Relaxed structures: Pnma BaCu2S2(100) on Fm-3m CaSe(100)

2 cells of BaCu2S2(100) on 5 of CaSe(100), with [010] along [011]; the film is strained by +4.6% and +1.4% in the plane and −3.0% along its normal. The learned potential PET-MAD placed the film on the substrate, for up to three pairs of terminations. DFT then relaxed up to 6 Å on each side of the interface, with the rest of the substrate held and the rest of the film rigid, and the same atoms of each slab alone.

The interface (20 Ba, 35 Ca, 40 Cu, 40 S and 35 Se atoms), relaxed in r2SCAN+rVV10:
170
Lattice="4.1864 0 0 0 20.9318 0 0 0 56" pbc="T T F"
Se 2.094 2.092 7.302
Se 2.094 6.279 7.302
Se 2.094 10.465 7.302
Se 2.094 14.651 7.302
Se 2.094 18.838 7.302
Ca 0.001 -0.001 7.414
Ca 0.001 4.185 7.414
Ca 0.001 8.372 7.414
Ca 0.001 12.558 7.414
Ca 0.001 16.744 7.414
Se 4.185 -0.001 10.309
Ca 2.094 2.093 10.268
Se 4.185 4.186 10.309
Ca 2.094 6.279 10.268
Se 4.185 8.372 10.309
Ca 2.094 10.466 10.268
Se 4.185 12.559 10.309
Ca 2.094 14.652 10.268
Se 4.185 16.745 10.309
Ca 2.094 18.838 10.268
Ca 0 0 13.247
Se 2.093 2.093 13.247
Ca 0 4.186 13.247
Se 2.093 6.279 13.247
Ca 0 8.373 13.247
Se 2.093 10.466 13.247
Ca 0 12.559 13.247
Se 2.093 14.652 13.247
Ca 0 16.745 13.247
Se 2.093 18.839 13.247
Se 0 0 16.207
Ca 2.093 2.093 16.207
Se 0 4.186 16.207
Ca 2.093 6.279 16.207
Se 0 8.373 16.207
Ca 2.093 10.466 16.207
Se 0 12.559 16.207
Ca 2.093 14.652 16.207
Se 0 16.745 16.207
Ca 2.093 18.839 16.207
Ca 0 0 19.167
Se 2.093 2.093 19.167
Ca 0 4.186 19.167
Se 2.093 6.279 19.167
Ca 0 8.373 19.167
Se 2.093 10.466 19.167
Ca 0 12.559 19.167
Se 2.093 14.652 19.167
Ca 0 16.745 19.167
Se 2.093 18.839 19.167
Ca 2.129 2.114 22.079
Se 0.017 4.218 22.139
Ca 2.09 6.288 22.094
Se 4.16 8.37 22.085
Ca 2.057 10.465 22.092
Se 4.156 12.533 22.102
Ca 2.079 14.624 22.069
Se 0.002 16.752 22.172
Ca 2.114 18.829 22.165
Se 0.034 20.918 22.195
Se 2.173 2.203 24.911
Se 2.041 14.553 24.907
Ca 4.094 8.452 24.996
Se 2.007 10.408 25.032
Se 2.006 6.38 25.052
Ca 4.161 12.477 25.122
Ca 0.073 0.144 25.231
Ca 4.167 4.276 25.191
Ca 4.143 16.585 25.19
Se 2.094 18.849 25.247
Cu 2.737 2.298 27.242
Cu 2.956 6.761 27.229
Cu 2.196 14.102 27.292
Cu 2.723 18.284 27.414
Cu 1.385 9.855 27.463
S 0.892 12.278 27.801
S 0.642 1.382 27.918
S 3.205 16.018 27.95
S 3.186 4.662 28.073
S 3.393 8.782 28.151
Cu 1.079 3.647 28.618
Cu 0.953 20.161 28.576
Cu 0.182 14.238 28.742
S 3.032 19.454 29.275
Ba 0.978 6.681 29.765
Ba 2.935 11.719 30.019
Ba 0.975 17.11 30.009
Ba 2.962 1.457 30.357
S 0.932 3.747 31.04
S 0.868 14.104 31.005
Cu 3.03 19.319 31.637
Cu 3.027 4.488 31.719
Cu 2.977 14.866 31.713
Cu 3.014 8.891 31.922
S 0.908 10.135 32.167
S 0.908 20.601 32.167
S 3.003 6.677 32.49
S 3.003 17.143 32.49
Cu 0.908 1.933 32.845
Cu 0.908 12.399 32.845
Cu 0.906 7.936 33.057
Cu 0.906 18.401 33.057
S 3.002 2.718 33.692
S 3.002 13.184 33.692
Ba 0.908 4.985 34.431
Ba 0.908 15.451 34.431
Ba 3 10.216 34.684
Ba 3 20.682 34.684
S 0.91 7.948 35.425
S 0.91 18.414 35.425
Cu 3.003 2.705 36.059
Cu 3.003 13.171 36.059
Cu 3.001 7.163 36.27
Cu 3.001 17.629 36.27
S 0.909 1.441 36.625
S 0.909 11.907 36.625
S 3 4.9 36.952
S 3 15.366 36.952
Cu 0.909 9.647 37.306
Cu 0.909 20.113 37.306
Cu 0.908 3.639 37.516
Cu 0.908 14.104 37.516
S 3.002 8.859 38.147
S 3.002 19.325 38.147
Ba 0.908 6.591 38.884
Ba 0.908 17.057 38.884
Ba 3.002 1.36 39.148
Ba 3.002 11.826 39.148
S 0.907 3.628 39.886
S 0.907 14.094 39.886
Cu 2.999 8.87 40.513
Cu 2.999 19.336 40.513
Cu 3.002 4.414 40.727
Cu 3.002 14.88 40.727
S 0.908 10.135 41.083
S 0.908 20.601 41.083
S 3.003 6.677 41.407
S 3.003 17.143 41.407
Cu 0.908 1.933 41.762
Cu 0.908 12.399 41.762
Cu 0.906 7.936 41.973
Cu 0.906 18.401 41.973
S 3.002 2.718 42.608
S 3.002 13.184 42.608
Ba 0.908 4.985 43.348
Ba 0.908 15.451 43.348
Ba 3.047 10.226 43.648
Ba 3.047 20.692 43.648
S 0.973 7.944 44.34
S 0.973 18.41 44.34
Cu 2.66 2.777 44.925
Cu 2.66 13.243 44.925
Cu 3.072 7.265 45.182
Cu 3.072 17.731 45.182
S 0.963 1.307 45.57
S 0.963 11.773 45.57
S 3.081 4.919 45.747
S 3.081 15.384 45.747
Cu 0.967 9.567 46.421
Cu 0.967 20.033 46.421
Cu 0.49 3.361 46.465
Cu 0.49 13.827 46.465
S 3.072 8.753 47.227
S 3.072 19.219 47.227
Ba 0.994 6.352 47.646
Ba 0.994 16.818 47.646
Ba 2.84 1.46 48.133
Ba 2.84 11.925 48.133
S 0.776 3.515 48.733
S 0.776 13.981 48.733

The strained slab of Pnma BaCu2S2(100) alone (20 Ba, 40 Cu and 40 S atoms), relaxed in r2SCAN+rVV10:
100
Lattice="4.1864 0 0 0 20.9318 0 0 0 34.56" pbc="T T F"
Cu 2.994 2.626 6.652
Cu 2.997 13.091 6.653
S 0.906 1.583 6.869
S 0.907 12.049 6.87
Cu 3.006 7.09 7.019
Cu 3.002 17.555 7.018
S 3.002 4.931 7.247
S 3.001 15.397 7.247
Cu 0.91 9.878 7.639
Cu 0.908 20.343 7.638
Cu 0.896 3.727 7.771
Cu 0.899 14.193 7.772
S 3.003 8.953 8.171
S 3 19.419 8.17
Ba 0.912 6.553 9.218
Ba 0.907 17.02 9.218
Ba 3.002 1.427 9.435
Ba 3.002 11.893 9.436
S 0.909 3.661 10.203
S 0.909 14.128 10.203
Cu 3.006 8.852 10.682
Cu 2.984 19.319 10.687
Cu 3.003 4.418 10.979
Cu 3.002 14.884 10.979
S 0.909 10.135 11.329
S 0.909 20.601 11.329
S 3.004 6.677 11.652
S 3.004 17.143 11.652
Cu 0.909 1.933 12.007
Cu 0.909 12.399 12.007
Cu 0.907 7.936 12.218
Cu 0.907 18.401 12.218
S 3.003 2.718 12.854
S 3.003 13.184 12.854
Ba 0.909 4.985 13.593
Ba 0.909 15.451 13.593
Ba 3.001 10.216 13.845
Ba 3.001 20.682 13.845
S 0.911 7.948 14.587
S 0.911 18.414 14.587
Cu 3.004 2.705 15.221
Cu 3.004 13.171 15.221
Cu 3.002 7.163 15.431
Cu 3.002 17.629 15.431
S 0.91 1.441 15.786
S 0.91 11.907 15.786
S 3.001 4.9 16.114
S 3.001 15.366 16.114
Cu 0.91 9.647 16.468
Cu 0.91 20.113 16.468
Cu 0.909 3.639 16.678
Cu 0.909 14.104 16.678
S 3.003 8.859 17.309
S 3.003 19.325 17.309
Ba 0.909 6.591 18.046
Ba 0.909 17.057 18.046
Ba 3.003 1.36 18.309
Ba 3.003 11.826 18.309
S 0.908 3.628 19.047
S 0.908 14.094 19.047
Cu 3 8.87 19.674
Cu 3 19.336 19.674
Cu 3.003 4.414 19.888
Cu 3.003 14.88 19.888
S 0.909 10.135 20.245
S 0.909 20.601 20.245
S 3.004 6.677 20.568
S 3.004 17.143 20.568
Cu 0.909 1.933 20.923
Cu 0.909 12.399 20.923
Cu 0.907 7.936 21.135
Cu 0.907 18.401 21.135
S 3.003 2.718 21.77
S 3.003 13.184 21.77
Ba 0.909 4.985 22.509
Ba 0.909 15.451 22.509
Ba 3.048 10.226 22.809
Ba 3.048 20.692 22.809
S 0.974 7.944 23.501
S 0.974 18.41 23.501
Cu 2.661 2.777 24.087
Cu 2.661 13.243 24.087
Cu 3.073 7.265 24.343
Cu 3.073 17.731 24.343
S 0.964 1.307 24.732
S 0.964 11.773 24.732
S 3.082 4.919 24.909
S 3.082 15.384 24.909
Cu 0.491 3.361 25.627
Cu 0.969 9.567 25.582
Cu 0.491 13.827 25.627
Cu 0.969 20.033 25.582
S 3.073 8.753 26.389
S 3.073 19.219 26.389
Ba 0.995 6.352 26.808
Ba 0.995 16.818 26.808
Ba 2.841 1.46 27.294
Ba 2.841 11.925 27.294
S 0.777 3.515 27.894
S 0.777 13.981 27.894

The interface (20 Ba, 35 Ca, 40 Cu, 40 S and 35 Se atoms), relaxed in r2SCAN+rVV10:
170
Lattice="4.1864 0 0 0 20.9318 0 0 0 56" pbc="T T F"
Se 2.094 2.092 7.234
Se 2.094 6.279 7.234
Se 2.094 10.465 7.234
Se 2.094 14.651 7.234
Se 2.094 18.838 7.234
Ca 0.001 -0.001 7.346
Ca 0.001 4.185 7.346
Ca 0.001 8.372 7.346
Ca 0.001 12.558 7.346
Ca 0.001 16.744 7.346
Se 4.185 -0.001 10.241
Ca 2.094 2.093 10.199
Se 4.185 4.186 10.241
Ca 2.094 6.279 10.199
Se 4.185 8.372 10.241
Ca 2.094 10.466 10.199
Se 4.185 12.559 10.241
Ca 2.094 14.652 10.199
Se 4.185 16.745 10.241
Ca 2.094 18.838 10.199
Ca 0 0 13.178
Se 2.093 2.093 13.178
Ca 0 4.186 13.178
Se 2.093 6.279 13.178
Ca 0 8.373 13.178
Se 2.093 10.466 13.178
Ca 0 12.559 13.178
Se 2.093 14.652 13.178
Ca 0 16.745 13.178
Se 2.093 18.839 13.178
Se 0 0 16.139
Ca 2.093 2.093 16.139
Se 0 4.186 16.139
Ca 2.093 6.279 16.139
Se 0 8.373 16.139
Ca 2.093 10.466 16.139
Se 0 12.559 16.139
Ca 2.093 14.652 16.139
Se 0 16.745 16.139
Ca 2.093 18.839 16.139
Ca 0 0 19.099
Se 2.093 2.093 19.099
Ca 0 4.186 19.099
Se 2.093 6.279 19.099
Ca 0 8.373 19.099
Se 2.093 10.466 19.099
Ca 0 12.559 19.099
Se 2.093 14.652 19.099
Ca 0 16.745 19.099
Se 2.093 18.839 19.099
Ca 2.094 2.134 21.994
Ca 2.093 10.486 22.038
Se 0 12.6 22.042
Ca 2.093 18.786 22.044
Se 0 20.872 21.968
Se 0.001 4.18 22.077
Ca 2.094 6.255 22.125
Se 0 8.371 22.051
Ca 2.093 14.698 22.064
Se 0 16.795 22.152
Ca 0.002 20.911 24.736
Se 2.095 1.979 24.827
Se 2.093 10.485 24.932
Ca 0.001 8.308 24.958
Ca 4.185 12.758 25.001
Se 2.092 14.82 24.963
Se 2.094 6.275 25.124
Ca 0.002 4.138 25.209
Ca 4.186 16.78 25.373
Se 2.094 18.937 25.431
Cu 2.088 14.419 27.497
S 4.181 13.309 27.756
Ba 2.103 0.934 27.855
S 0.007 3.245 27.852
Cu 2.042 18.425 27.91
Ba 2.089 11.091 27.99
Cu 2.1 4.154 28.138
S 2.063 16.307 28.878
Cu 4.143 17.277 28.901
S 0.02 19.637 28.863
Cu 2.091 7.861 28.983
S 4.184 8.989 29.141
S 2.096 5.745 29.702
Cu 0.001 6.777 30.136
Cu 0.009 0.49 30.38
Cu 4.184 10.969 30.495
S 2.103 1.346 30.818
S 2.09 11.894 30.846
Ba 4.182 14.357 30.962
Ba 0.005 3.753 31.26
Ba 2.095 19.106 31.604
Ba 2.094 8.79 31.954
S 0.001 6.591 32.541
S 0.001 17.021 32.478
Cu 2.096 1.346 33.083
Cu 2.096 11.812 33.083
Cu 2.094 5.805 33.293
Cu 2.094 16.271 33.293
S 0.002 0.083 33.648
S 0.002 10.549 33.648
S 2.093 3.541 33.976
S 2.093 14.007 33.976
Cu 0.002 8.288 34.329
Cu 0.002 18.754 34.329
Cu 0.001 2.28 34.54
Cu 0.001 12.746 34.54
S 2.095 7.501 35.171
S 2.095 17.967 35.171
Ba 0.002 5.232 35.908
Ba 0.002 15.698 35.908
Ba 2.095 0.001 36.171
Ba 2.095 10.467 36.171
S 0 2.269 36.909
S 0 12.735 36.909
Cu 2.092 7.511 37.536
Cu 2.092 17.977 37.536
Cu 2.096 3.056 37.75
Cu 2.096 13.522 37.75
S 0.001 8.777 38.107
S 0.001 19.243 38.107
S 2.096 5.318 38.43
S 2.096 15.784 38.43
Cu 0.002 0.574 38.785
Cu 0.002 11.04 38.785
Cu 0 6.577 38.996
Cu 0 17.043 38.996
S 2.095 1.359 39.632
S 2.095 11.825 39.632
Ba 0.001 3.627 40.371
Ba 0.001 14.093 40.371
Ba 2.093 8.858 40.623
Ba 2.093 19.324 40.623
S 0.003 6.59 41.365
S 0.003 17.056 41.365
Cu 2.096 1.346 41.999
Cu 2.096 11.812 41.999
Cu 2.094 5.805 42.21
Cu 2.094 16.271 42.21
S 0.002 0.083 42.565
S 0.002 10.549 42.565
S 2.093 3.541 42.892
S 2.093 14.007 42.892
Cu 0.002 8.288 43.246
Cu 0.002 18.754 43.246
Cu 0.001 2.28 43.456
Cu 0.001 12.746 43.456
S 2.096 7.499 44.044
S 2.096 17.965 44.044
Ba 0.001 5.303 44.626
Ba 0.001 15.769 44.626
Ba 2.095 10.375 45.353
Ba 2.095 20.84 45.353
S 4.186 2.324 45.746
S 4.186 12.79 45.746
Cu 2.093 3.165 46.261
Cu 2.093 13.631 46.261
Cu 2.094 7.428 46.444
Cu 2.094 17.894 46.444
S 0.002 8.437 46.985
S 0.002 18.903 46.985
S 2.095 5.124 47.478
S 2.095 15.59 47.478
Cu 0.004 6.261 47.587
Cu 0.004 16.727 47.587
Cu 0.002 10.263 48.297
Cu 0.002 20.729 48.297
S 2.095 0.77 48.645
S 2.095 11.236 48.645
Ba 0 2.941 48.775
Ba 0 13.406 48.775

The strained slab of Pnma BaCu2S2(100) alone (20 Ba, 40 Cu and 40 S atoms), relaxed in r2SCAN+rVV10:
100
Lattice="4.1864 0 0 0 20.9318 0 0 0 34.56" pbc="T T F"
Ba 2.097 0.682 6.78
Ba 2.097 11.146 6.779
S 0.004 2.868 6.918
S 0.004 13.332 6.919
Cu 2.097 3.81 7.235
Cu 2.097 14.274 7.236
Cu 2.094 7.826 7.955
S 0.003 8.948 8.017
Cu 2.095 18.291 7.955
S 0.003 19.414 8.018
S 2.098 5.651 8.544
S 2.098 16.116 8.544
Cu 0.004 6.681 9.063
Cu 0.004 17.145 9.063
Cu 0.004 0.438 9.272
Cu 0.004 10.905 9.269
S 2.097 1.27 9.793
S 2.097 11.736 9.792
Ba 0.004 3.692 10.192
Ba 0.004 14.157 10.193
Ba 2.098 8.768 10.905
Ba 2.098 19.234 10.905
S 0.004 6.562 11.496
S 0.004 17.027 11.496
Cu 2.1 1.333 12.096
Cu 2.1 11.799 12.096
Cu 2.097 5.792 12.306
Cu 2.097 16.258 12.306
S 0.005 0.07 12.661
S 0.005 10.536 12.661
S 2.097 3.528 12.988
S 2.097 13.994 12.988
Cu 0.006 8.275 13.342
Cu 0.006 18.741 13.342
Cu 0.004 2.267 13.552
Cu 0.004 12.733 13.552
S 2.099 7.488 14.183
S 2.099 17.953 14.183
Ba 0.005 5.219 14.92
Ba 0.005 15.685 14.92
Ba 2.099 10.454 15.184
Ba 2.099 20.92 15.184
S 0.004 2.256 15.922
S 0.004 12.722 15.922
Cu 2.095 7.498 16.549
Cu 2.095 17.964 16.549
Cu 2.099 3.043 16.763
Cu 2.099 13.508 16.763
S 0.004 8.764 17.12
S 0.004 19.23 17.12
S 2.1 5.305 17.443
S 2.1 15.771 17.443
Cu 0.005 0.561 17.798
Cu 0.005 11.027 17.798
Cu 0.003 6.564 18.009
Cu 0.003 17.03 18.009
S 2.099 1.346 18.645
S 2.099 11.812 18.645
Ba 0.004 3.614 19.384
Ba 0.004 14.08 19.384
Ba 2.097 8.845 19.636
Ba 2.097 19.311 19.636
S 0.006 6.577 20.378
S 0.006 17.043 20.378
Cu 2.1 1.333 21.012
Cu 2.1 11.799 21.012
Cu 2.097 5.792 21.223
Cu 2.097 16.258 21.223
S 0.005 0.07 21.577
S 0.005 10.536 21.577
S 2.097 3.528 21.905
S 2.097 13.994 21.905
Cu 0.006 8.275 22.259
Cu 0.006 18.741 22.259
Cu 0.004 2.267 22.469
Cu 0.004 12.733 22.469
S 2.099 7.486 23.056
S 2.099 17.952 23.056
Ba 0.004 5.29 23.638
Ba 0.004 15.756 23.638
Ba 2.098 10.361 24.366
Ba 2.098 20.827 24.366
S 0.002 2.311 24.759
S 0.002 12.777 24.759
Cu 2.096 3.152 25.273
Cu 2.096 13.617 25.273
Cu 2.097 7.415 25.457
Cu 2.097 17.881 25.457
S 0.005 8.424 25.998
S 0.005 18.89 25.998
S 2.098 5.111 26.49
S 2.098 15.576 26.49
Cu 0.007 6.248 26.599
Cu 0.007 16.714 26.599
Cu 0.005 10.25 27.31
Cu 0.005 20.716 27.31
S 2.098 0.757 27.658
S 2.098 11.223 27.658
Ba 0.003 2.927 27.788
Ba 0.003 13.393 27.788

The interface (20 Ba, 35 Ca, 40 Cu, 40 S and 35 Se atoms), relaxed in r2SCAN+rVV10:
170
Lattice="4.1864 0 0 0 20.9318 0 0 0 56" pbc="T T F"
Se 2.094 2.092 7.152
Se 2.094 6.279 7.152
Se 2.094 10.465 7.152
Se 2.094 14.651 7.152
Se 2.094 18.838 7.152
Ca 0.001 -0.001 7.264
Ca 0.001 4.185 7.264
Ca 0.001 8.372 7.264
Ca 0.001 12.558 7.264
Ca 0.001 16.744 7.264
Ca 2.094 2.093 10.117
Ca 2.094 6.279 10.117
Ca 2.094 10.466 10.117
Ca 2.094 14.652 10.117
Ca 2.094 18.838 10.117
Se 4.185 -0.001 10.158
Se 4.185 4.186 10.158
Se 4.185 8.372 10.158
Se 4.185 12.559 10.158
Se 4.185 16.745 10.158
Ca 0 0 13.096
Se 2.093 2.093 13.096
Ca 0 4.186 13.096
Se 2.093 6.279 13.096
Ca 0 8.373 13.096
Se 2.093 10.466 13.096
Ca 0 12.559 13.096
Se 2.093 14.652 13.096
Ca 0 16.745 13.096
Se 2.093 18.839 13.096
Se 0 0 16.056
Ca 2.093 2.093 16.056
Se 0 4.186 16.056
Ca 2.093 6.279 16.056
Se 0 8.373 16.056
Ca 2.093 10.466 16.056
Se 0 12.559 16.056
Ca 2.093 14.652 16.056
Se 0 16.745 16.056
Ca 2.093 18.839 16.056
Ca 0 0 19.016
Se 2.093 2.093 19.016
Ca 0 4.186 19.016
Se 2.093 6.279 19.016
Ca 0 8.373 19.016
Se 2.093 10.466 19.016
Ca 0 12.559 19.016
Se 2.093 14.652 19.016
Ca 0 16.745 19.016
Se 2.093 18.839 19.016
Se 4.184 12.587 21.868
Ca 2.092 14.656 21.913
Se 0.002 16.729 21.86
Ca 2.096 18.854 21.947
Se 4.184 0.001 22.047
Se 4.178 4.173 22.045
Se 4.183 8.38 22.016
Ca 2.091 10.462 21.962
Ca 2.086 2.061 22.091
Ca 2.087 6.308 22.052
Ca 0.014 16.667 24.645
Ca 4.174 12.639 24.658
Se 2.117 18.63 24.835
Ca 4.155 4.189 24.942
Se 2.092 10.686 24.877
Ca 0.013 8.601 25.047
Se 2.087 14.67 24.971
Se 2.078 6.311 25.08
Ca 0 20.71 25.107
Se 2.067 2.052 25.264
S 0.175 9.152 27.719
S 0.185 19.823 27.707
Ba 2.287 17.694 28.208
Ba 2.27 7.038 28.326
Ba 0.479 1.768 28.611
Ba 0.492 12.091 28.69
S 2.541 4.062 29.207
S 2.541 14.523 29.169
Cu 0.426 15.324 29.892
Cu 4.101 9.088 29.987
Cu 4.133 19.681 29.984
Cu 0.41 4.821 30.079
S 2.498 0.283 30.612
S 2.544 10.717 30.613
S 0.412 17.568 30.752
S 0.393 7.059 30.88
Cu 2.531 13.078 31.134
Cu 2.514 2.583 31.174
Cu 2.07 19.089 31.434
Cu 2.063 8.602 31.455
S 0.43 13.73 32.048
S 0.415 3.268 32.054
Ba 2.496 16.023 32.706
Ba 2.482 5.546 32.769
Ba 0.318 0.346 33.081
Ba 0.328 10.814 33.092
S 2.438 8.522 33.776
S 2.438 18.988 33.776
Cu 0.345 3.279 34.41
Cu 0.345 13.745 34.41
Cu 0.343 7.737 34.62
Cu 0.343 18.203 34.62
S 2.437 2.015 34.975
S 2.437 12.481 34.975
S 0.342 5.474 35.303
S 0.342 15.94 35.303
Cu 2.437 10.221 35.657
Cu 2.437 20.687 35.657
Cu 2.436 4.213 35.867
Cu 2.436 14.679 35.867
S 0.344 9.433 36.498
S 0.344 19.899 36.498
Ba 2.437 7.165 37.235
Ba 2.437 17.631 37.235
Ba 0.344 1.934 37.498
Ba 0.344 12.4 37.498
S 2.436 4.202 38.236
S 2.436 14.668 38.236
Cu 0.341 9.444 38.863
Cu 0.341 19.91 38.863
Cu 0.344 4.988 39.077
Cu 0.344 15.454 39.077
S 2.436 0.243 39.434
S 2.436 10.709 39.434
S 0.345 7.251 39.757
S 0.345 17.717 39.757
Cu 2.437 2.507 40.112
Cu 2.437 12.973 40.112
Cu 2.435 8.51 40.324
Cu 2.435 18.976 40.324
S 0.344 3.292 40.959
S 0.344 13.758 40.959
Ba 2.436 5.559 41.698
Ba 2.436 16.025 41.698
Ba 0.342 0.325 41.951
Ba 0.342 10.791 41.951
S 2.438 8.522 42.692
S 2.438 18.988 42.692
Cu 0.345 3.279 43.326
Cu 0.345 13.745 43.326
Cu 0.343 7.737 43.537
Cu 0.343 18.203 43.537
S 2.437 2.015 43.892
S 2.437 12.481 43.892
S 0.342 5.474 44.219
S 0.342 15.94 44.219
Cu 2.437 10.221 44.557
Cu 2.437 20.687 44.557
Cu 2.427 4.208 44.829
Cu 2.427 14.674 44.829
S 0.344 9.461 45.34
S 0.344 19.927 45.34
Ba 2.434 7.228 46.083
Ba 2.434 17.694 46.083
Ba 0.341 1.9 46.306
Ba 0.341 12.366 46.306
S 2.435 4.283 47.352
S 2.435 14.749 47.352
Cu 0.332 9.532 47.736
Cu 0.332 19.998 47.736
Cu 0.344 5.226 47.895
Cu 0.344 15.692 47.895
S 2.44 0.284 48.303
S 2.44 10.75 48.303
Cu 2.432 2.44 48.52
Cu 2.432 12.906 48.52
S 0.343 7.385 48.651
S 0.343 17.851 48.651
Cu 2.432 8.442 48.877
Cu 2.432 18.908 48.877

The strained slab of Pnma BaCu2S2(100) alone (20 Ba, 40 Cu and 40 S atoms), relaxed in r2SCAN+rVV10:
100
Lattice="4.1864 0 0 0 20.9318 0 0 0 34.56" pbc="T T F"
S 0.213 9.303 6.684
S 0.211 19.767 6.684
Ba 2.294 7.246 7.285
Ba 2.292 17.71 7.286
Ba 0.433 1.669 7.753
Ba 0.433 12.138 7.754
S 2.51 4.088 8.144
S 2.51 14.554 8.146
Cu 0.4 4.878 8.953
Cu 4.137 9.159 8.957
Cu 0.401 15.341 8.959
Cu 4.135 19.624 8.957
S 2.527 0.267 9.653
S 2.528 10.732 9.653
S 0.401 7.093 9.825
S 0.401 17.559 9.826
Cu 2.505 2.608 10.187
Cu 2.505 13.069 10.193
Cu 2.089 8.602 10.451
Cu 2.087 19.069 10.451
S 0.41 3.272 11.04
S 0.41 13.738 11.039
Ba 2.486 5.554 11.738
Ba 2.487 16.02 11.738
Ba 0.333 0.339 12.104
Ba 0.334 10.804 12.104
S 2.446 8.516 12.778
S 2.446 18.982 12.778
Cu 0.353 3.272 13.412
Cu 0.353 13.738 13.412
Cu 0.351 7.731 13.622
Cu 0.351 18.197 13.622
S 2.445 2.009 13.977
S 2.445 12.475 13.977
S 0.35 5.467 14.305
S 0.35 15.933 14.305
Cu 2.445 10.214 14.658
Cu 2.445 20.68 14.658
Cu 2.444 4.206 14.868
Cu 2.444 14.672 14.868
S 0.352 9.427 15.499
S 0.352 19.892 15.499
Ba 2.445 7.158 16.236
Ba 2.445 17.624 16.236
Ba 0.352 1.927 16.5
Ba 0.352 12.393 16.5
S 2.443 4.195 17.238
S 2.443 14.661 17.238
Cu 0.349 9.437 17.865
Cu 0.349 19.903 17.865
Cu 0.352 4.982 18.079
Cu 0.352 15.448 18.079
S 2.444 0.237 18.436
S 2.444 10.703 18.436
S 0.353 7.244 18.759
S 0.353 17.71 18.759
Cu 2.445 2.5 19.114
Cu 2.445 12.966 19.114
Cu 2.443 8.503 19.325
Cu 2.443 18.969 19.325
S 0.352 3.286 19.961
S 0.352 13.751 19.961
Ba 2.444 5.553 20.7
Ba 2.444 16.019 20.7
Ba 0.35 0.318 20.952
Ba 0.35 10.784 20.952
S 2.446 8.516 21.694
S 2.446 18.982 21.694
Cu 0.353 3.272 22.328
Cu 0.353 13.738 22.328
Cu 0.351 7.731 22.539
Cu 0.351 18.197 22.539
S 2.445 2.009 22.894
S 2.445 12.475 22.894
S 0.35 5.467 23.221
S 0.35 15.933 23.221
Cu 2.445 10.215 23.559
Cu 2.445 20.68 23.559
Cu 2.435 4.201 23.831
Cu 2.435 14.667 23.831
S 0.352 9.454 24.342
S 0.352 19.92 24.342
Ba 2.442 7.221 25.084
Ba 2.442 17.687 25.084
Ba 0.349 1.894 25.308
Ba 0.349 12.36 25.308
S 2.442 4.276 26.354
S 2.442 14.742 26.354
Cu 0.34 9.525 26.738
Cu 0.34 19.991 26.738
Cu 0.352 5.219 26.897
Cu 0.352 15.685 26.897
S 2.448 0.278 27.305
S 2.448 10.743 27.305
Cu 2.44 2.433 27.521
Cu 2.44 12.899 27.521
S 0.351 7.379 27.653
S 0.351 17.845 27.653
Cu 2.439 8.435 27.879
Cu 2.439 18.901 27.879
